Relaxed structures: Ca(111) on TaC(110) (rock salt structure)

The metal film is strained to fit the substrate, and the learned potential PET-MAD placed it. DFT then relaxed the substrate's upper half and the film's two nearest planes, with the rest of the film rigid.

The interface (48 C, 32 Ca and 48 Ta atoms), relaxed in r2SCAN+rVV10:
128
Lattice="-9.4489 -4.4543 0 6.2993 -8.9085 0 0 0 30.7117" pbc="T T F"
C -3.149 -11.134 5.5
C 0 -11.134 5.5
C -6.299 -6.68 5.5
C -3.149 -6.68 5.5
C 0 -6.68 5.5
C 3.15 -6.68 5.5
C -3.149 -2.226 5.5
C 0 -2.226 5.5
Ta -3.149 -13.361 5.689
Ta -6.299 -8.906 5.689
Ta -3.149 -8.906 5.689
Ta 0 -8.906 5.689
Ta 3.15 -8.906 5.689
Ta -6.299 -4.452 5.689
Ta -3.149 -4.452 5.689
Ta 0 -4.452 5.689
Ta -4.724 -11.134 6.974
Ta -1.574 -11.134 6.974
Ta 1.575 -11.134 6.974
Ta -7.873 -6.679 6.974
Ta -4.724 -6.679 6.974
Ta -1.574 -6.679 6.974
Ta 1.575 -6.679 6.974
Ta -1.574 -2.225 6.974
C -4.724 -8.907 7.067
C -1.574 -8.907 7.067
C 1.575 -8.907 7.067
C 4.725 -8.907 7.067
C -7.874 -4.453 7.067
C -4.724 -4.453 7.067
C -1.574 -4.453 7.067
C 1.575 -4.453 7.067
C -3.15 -11.136 8.652
C 0 -11.136 8.652
Ta -3.15 -8.909 8.652
Ta 0 -8.909 8.652
Ta 3.15 -8.909 8.652
C -6.299 -6.681 8.652
C -3.15 -6.681 8.652
C 0 -6.681 8.652
C 3.15 -6.681 8.652
Ta -6.299 -4.454 8.652
Ta -3.15 -4.454 8.652
Ta 0 -4.454 8.652
Ta 3.15 -4.454 8.652
C -3.15 -2.227 8.652
C 0 -2.227 8.652
Ta 0 0 8.652
C -4.725 -8.91 10.226
C -1.575 -8.909 10.228
C 1.573 -8.909 10.228
C 4.723 -8.91 10.228
C -7.873 -4.454 10.227
C -4.725 -4.455 10.228
C -1.576 -4.455 10.227
C 1.574 -4.455 10.226
Ta -1.572 -11.136 10.266
Ta -7.871 -6.681 10.265
Ta -4.723 -6.683 10.267
Ta -1.574 -6.682 10.267
Ta 1.574 -6.682 10.267
Ta 4.724 -6.684 10.265
Ta -4.724 -2.228 10.268
Ta -1.576 -2.228 10.266
C -3.15 -11.137 11.81
C 0.001 -11.135 11.812
C -6.297 -6.681 11.81
C -3.151 -6.682 11.812
C -0.002 -6.679 11.812
C 3.145 -6.682 11.81
C -3.155 -2.227 11.812
C -0.001 -2.225 11.81
Ta -3.152 -8.912 11.853
Ta -0.003 -8.908 11.858
Ta 3.144 -8.909 11.857
Ta -6.298 -4.453 11.858
Ta -3.152 -4.453 11.857
Ta 3.148 -4.454 11.853
Ta -0.001 -4.449 11.854
Ta -0.001 0 11.854
Ta -1.574 -11.137 13.239
Ta 1.572 -11.136 13.244
Ta -7.871 -6.674 13.238
Ta -4.725 -6.685 13.242
Ta -1.576 -6.68 13.239
Ta 1.571 -6.679 13.241
Ta 4.719 -6.689 13.238
Ta -1.577 -2.224 13.238
C -4.728 -8.909 13.435
C -1.578 -8.907 13.442
C 4.72 -8.909 13.436
C -7.871 -4.452 13.441
C -1.573 -4.454 13.438
C 1.575 -4.452 13.435
C 1.569 -8.908 13.451
C -4.722 -4.455 13.451
Ca -3.165 -9.018 15.295
Ca 3.147 -8.945 15.321
Ca 6.295 -8.902 15.304
Ca -0.027 -8.823 15.322
Ca -3.122 -4.521 15.31
Ca 3.148 -4.493 15.3
Ca -6.294 -4.444 15.328
Ca 0.01 -4.312 15.298
Ca -6.905 -7.029 18.509
Ca 3.849 -6.625 18.485
Ca -1.297 -1.752 18.532
Ca -1.763 -11.967 18.628
Ca -0.055 -5.669 18.695
Ca 1.131 -9.466 18.843
Ca -2.96 -8.119 18.806
Ca -4.134 -4.349 18.888
Ca -1.267 -9.841 21.86
Ca -5.204 -8.727 21.86
Ca 5.426 -8.17 21.86
Ca 1.489 -7.057 21.86
Ca -2.448 -5.943 21.86
Ca -6.385 -4.83 21.86
Ca 0.308 -3.159 21.86
Ca -3.629 -2.046 21.86
Ca 0.439 -11.511 25.063
Ca -3.498 -10.398 25.063
Ca 3.195 -8.727 25.063
Ca -0.742 -7.614 25.063
Ca -4.679 -6.5 25.063
Ca -8.616 -5.387 25.063
Ca 2.014 -4.83 25.063
Ca -1.923 -3.716 25.063

The strained film alone (32 Ca atoms), relaxed in r2SCAN+rVV10:
32
Lattice="-9.4489 -4.4543 0 6.2993 -8.9085 0 0 0 30.7117" pbc="T T F"
Ca -3.334 -10.584 15.613
Ca 3.349 -8.918 15.603
Ca -0.528 -7.825 15.615
Ca -4.518 -6.643 15.627
Ca -8.498 -5.544 15.624
Ca 2.189 -4.977 15.608
Ca -1.728 -3.924 15.608
Ca -5.64 -2.809 15.601
Ca -1.699 -12.154 18.705
Ca 1.052 -9.378 18.707
Ca -2.895 -8.26 18.692
Ca -6.844 -7.131 18.702
Ca 3.8 -6.593 18.697
Ca -0.133 -5.486 18.701
Ca -4.07 -4.369 18.709
Ca -1.329 -1.58 18.688
Ca -1.267 -9.841 21.86
Ca -5.204 -8.727 21.86
Ca 5.426 -8.17 21.86
Ca 1.489 -7.057 21.86
Ca -2.448 -5.943 21.86
Ca -6.385 -4.83 21.86
Ca 0.308 -3.159 21.86
Ca -3.629 -2.046 21.86
Ca 0.439 -11.511 25.063
Ca -3.498 -10.398 25.063
Ca 3.195 -8.727 25.063
Ca -0.742 -7.614 25.063
Ca -4.679 -6.5 25.063
Ca -8.616 -5.387 25.063
Ca 2.014 -4.83 25.063
Ca -1.923 -3.716 25.063

The substrate's slab alone (48 C and 48 Ta atoms), relaxed in r2SCAN+rVV10:
96
Lattice="-9.4489 -4.4543 0 6.2993 -8.9085 0 0 0 30.7117" pbc="T T F"
C -3.149 -11.134 5.5
C 0 -11.134 5.5
C -6.299 -6.68 5.5
C -3.149 -6.68 5.5
C 0 -6.68 5.5
C 3.15 -6.68 5.5
C -3.149 -2.226 5.5
C 0 -2.226 5.5
Ta -3.149 -13.361 5.689
Ta -6.299 -8.906 5.689
Ta -3.149 -8.906 5.689
Ta 0 -8.906 5.689
Ta 3.15 -8.906 5.689
Ta -6.299 -4.452 5.689
Ta -3.149 -4.452 5.689
Ta 0 -4.452 5.689
Ta -4.724 -11.134 6.974
Ta -1.574 -11.134 6.974
Ta 1.575 -11.134 6.974
Ta -7.873 -6.679 6.974
Ta -4.724 -6.679 6.974
Ta -1.574 -6.679 6.974
Ta 1.575 -6.679 6.974
Ta -1.574 -2.225 6.974
C -4.724 -8.907 7.067
C -1.574 -8.907 7.067
C 1.575 -8.907 7.067
C 4.725 -8.907 7.067
C -7.874 -4.453 7.067
C -4.724 -4.453 7.067
C -1.574 -4.453 7.067
C 1.575 -4.453 7.067
C -3.15 -11.136 8.652
C 0 -11.136 8.652
Ta -3.15 -8.909 8.652
Ta 0 -8.909 8.652
Ta 3.15 -8.909 8.652
C -6.299 -6.681 8.652
C -3.15 -6.681 8.652
C 0 -6.681 8.652
C 3.15 -6.681 8.652
Ta -6.299 -4.454 8.652
Ta -3.15 -4.454 8.652
Ta 0 -4.454 8.652
Ta 3.15 -4.454 8.652
C -3.15 -2.227 8.652
C 0 -2.227 8.652
Ta 0 0 8.652
C -4.724 -8.909 10.23
C -1.575 -8.909 10.23
C 1.575 -8.909 10.23
C 4.724 -8.909 10.23
C -7.874 -4.455 10.23
C -4.724 -4.455 10.23
C -1.575 -4.455 10.23
C 1.575 -4.455 10.23
Ta -1.575 -11.136 10.256
Ta -4.725 -6.682 10.256
Ta -1.575 -6.682 10.256
Ta 1.575 -6.682 10.256
Ta 4.724 -6.682 10.256
Ta -4.725 -2.228 10.256
Ta -1.575 -2.228 10.256
Ta 1.575 -2.228 10.256
C -3.15 -11.136 11.827
C 0 -11.136 11.827
C -6.299 -6.681 11.827
C -3.15 -6.681 11.827
C 0 -6.681 11.827
C 3.149 -6.681 11.827
C -3.15 -2.227 11.827
C 0 -2.227 11.827
Ta -3.15 -8.908 11.915
Ta 0 -8.908 11.915
Ta 3.149 -8.908 11.915
Ta -6.299 -4.454 11.915
Ta -3.15 -4.454 11.915
Ta 0 -4.454 11.915
Ta 3.15 -4.454 11.915
Ta 0 0 11.915
Ta -1.575 -11.135 13.205
Ta -4.725 -6.681 13.205
Ta -1.575 -6.681 13.205
Ta 1.575 -6.681 13.205
Ta 4.724 -6.681 13.205
Ta -4.725 -2.227 13.205
Ta -1.575 -2.227 13.205
Ta 1.575 -2.227 13.205
C -4.725 -8.909 13.392
C -1.575 -8.909 13.392
C 1.575 -8.909 13.392
C 4.724 -8.909 13.392
C -7.874 -4.454 13.392
C -4.725 -4.454 13.392
C -1.575 -4.454 13.392
C 1.575 -4.454 13.392

The strained film alone (32 Ca atoms), relaxed in r2SCAN+rVV10:
32
Lattice="-9.4489 -4.4543 0 6.2993 -8.9085 0 0 0 30.7117" pbc="T T F"
Ca -2.602 -11.123 15.754
Ca 4.091 -9.452 15.754
Ca 0.154 -8.339 15.754
Ca -3.783 -7.225 15.754
Ca -7.72 -6.112 15.754
Ca 2.91 -5.555 15.754
Ca -1.027 -4.441 15.754
Ca -4.964 -3.328 15.754
Ca 1.797 -9.897 18.858
Ca -2.14 -8.783 18.858
Ca -6.078 -7.67 18.858
Ca 4.553 -7.113 18.858
Ca 0.615 -5.999 18.858
Ca -3.322 -4.886 18.858
Ca -7.259 -3.772 18.858
Ca -0.566 -2.102 18.858
Ca -3.244 -13.18 22.037
Ca -0.488 -10.396 22.037
Ca -4.425 -9.282 22.037
Ca 2.268 -7.612 22.037
Ca -1.669 -6.498 22.037
Ca -5.606 -5.385 22.037
Ca 1.087 -3.714 22.037
Ca -2.85 -2.601 22.037
Ca -2.719 -10.952 25.24
Ca 3.974 -9.282 25.24
Ca 0.037 -8.169 25.24
Ca -3.9 -7.055 25.24
Ca -7.837 -5.941 25.24
Ca 2.793 -5.385 25.24
Ca -1.144 -4.271 25.24
Ca -5.081 -3.158 25.24
